Relaxed crystal structures

Bi (R-3m), relaxed in r2SCAN+rVV10:
{"group": "R-3m", "cell": {"a": 4.446, "c": 38.366}, "sites": [["Bi", "6c", 0, 0, 0.3547], ["Bi", "6c", 0, 0, 0.0861], ["Bi", "6c", 0, 0, 0.2039]]}

InBi (Pnnm), relaxed in PBEsol:
{"group": "Pnnm", "cell": {"a": 7.358, "b": 8.021, "c": 4.787}, "sites": [["In", "4g", 0.0831, 0.2408, 0], ["Bi", "4g", 0.7191, 0.089, 0]]}

MgSnBi2 (P2/m), relaxed in r2SCAN+rVV10:
{"group": "P2/m", "cell": {"a": 7.374, "b": 4.792, "c": 8.056, "beta": 87.69}, "sites": [["Mg", "2m", 0.1059, 0, 0.2519], ["Bi", "2m", 0.7531, 0, 0.1011], ["Sn", "2n", 0.3898, 0.5, 0.7247], ["Bi", "2n", 0.7718, 0.5, 0.6014]]}

InBi (Pnma), relaxed in r2SCAN+rVV10:
{"group": "Pnma", "cell": {"a": 7.056, "b": 4.986, "c": 7.261}, "sites": [["In", "4c", 0.0994, 0.25, 0.6112], ["Bi", "4c", 0.6777, 0.25, 0.4883]]}

InAlBi2 (P2/m), relaxed in r2SCAN+rVV10:
{"group": "P2/m", "cell": {"a": 7.383, "b": 4.618, "c": 7.87, "beta": 91.06}, "sites": [["Al", "2m", 0.1122, 0, 0.2218], ["Bi", "2m", 0.7552, 0, 0.1078], ["In", "2n", 0.4067, 0.5, 0.7353], ["Bi", "2n", 0.7763, 0.5, 0.6106]]}
